Relaxed point defects in InN5Zr4 (R-3m)

Each is one defect in a periodic cell, named by the atoms that it adds and removes. Nearby atoms may have rearranged, and its site needn't be the most stable one. Unless it was free, the lattice is the bulk crystal's, which may come from another functional.

One interstitial H atom (HIn7N35Zr28), relaxed in r2SCAN with the lattice free:
71
Lattice="-8.1685 -2.8297 -0.0262 14.7041 -2.8321 0.0352 24.5466 -4.698 15.113" pbc="T T T"
In -4.732 -2.745 0.379
N 6.567 -5.657 2.478
N -1.616 -2.823 2.471
N 1.66 -2.807 2.47
N 4.93 -2.811 2.485
N 8.202 -2.825 2.495
N 11.454 -2.82 2.504
N 9.835 -5.647 2.563
Zr 0.024 -3.763 3.364
Zr 3.296 -3.758 3.38
Zr 6.561 -3.769 3.388
Zr 13.087 -3.765 3.406
Zr 16.342 -3.777 3.459
Zr 19.654 -3.78 3.481
Zr 9.825 -3.735 3.452
N 1.652 -4.707 4.872
N 4.924 -4.71 4.876
N 8.183 -4.706 4.899
N 11.463 -4.706 4.911
N 14.727 -4.71 4.905
N 17.991 -4.717 4.925
N 21.261 -4.71 4.926
Zr 9.819 -5.656 6.237
Zr 13.091 -5.651 6.234
Zr 16.358 -5.659 6.241
Zr 6.548 -5.649 6.215
Zr 8.179 -2.824 6.226
Zr 11.462 -2.822 6.232
Zr 19.619 -5.663 6.254
N 14.717 -6.602 7.521
N 17.979 -6.601 7.533
N 21.258 -6.6 7.542
N 9.815 -3.768 7.513
N 13.083 -3.774 7.523
N 16.351 -3.77 7.529
N 19.625 -3.77 7.538
Zr 22.883 -7.554 8.838
Zr 19.618 -7.546 8.814
Zr 11.435 -4.714 8.804
Zr 14.729 -4.716 8.809
Zr 17.989 -4.708 8.821
Zr 21.242 -4.71 8.836
Zr 24.511 -4.727 8.837
N 9.811 -5.658 10.144
N 13.08 -5.669 10.148
N 16.34 -5.658 10.157
N 19.614 -5.66 10.164
N 22.882 -5.659 10.186
N 26.138 -5.669 10.16
N 29.417 -5.659 10.19
Zr 27.786 -6.676 11.581
Zr 17.922 -6.565 11.555
Zr 21.285 -6.583 11.617
Zr 14.715 -6.61 11.655
Zr 24.532 -6.601 11.672
Zr 31.041 -6.59 11.692
Zr 19.605 -3.784 11.67
N 19.594 -7.56 12.47
N 32.669 -7.559 12.595
N 22.876 -7.534 12.579
N 26.168 -7.546 12.574
N 29.4 -7.547 12.584
N 21.246 -4.733 12.579
N 24.536 -4.707 12.575
H 19.252 -7.754 13.417
In 16.42 -7.518 15.083
In 22.97 -7.537 15.058
In 26.204 -7.498 15.097
In 29.444 -7.515 15.083
In 32.726 -7.546 15.089
In 36.011 -7.496 15.109
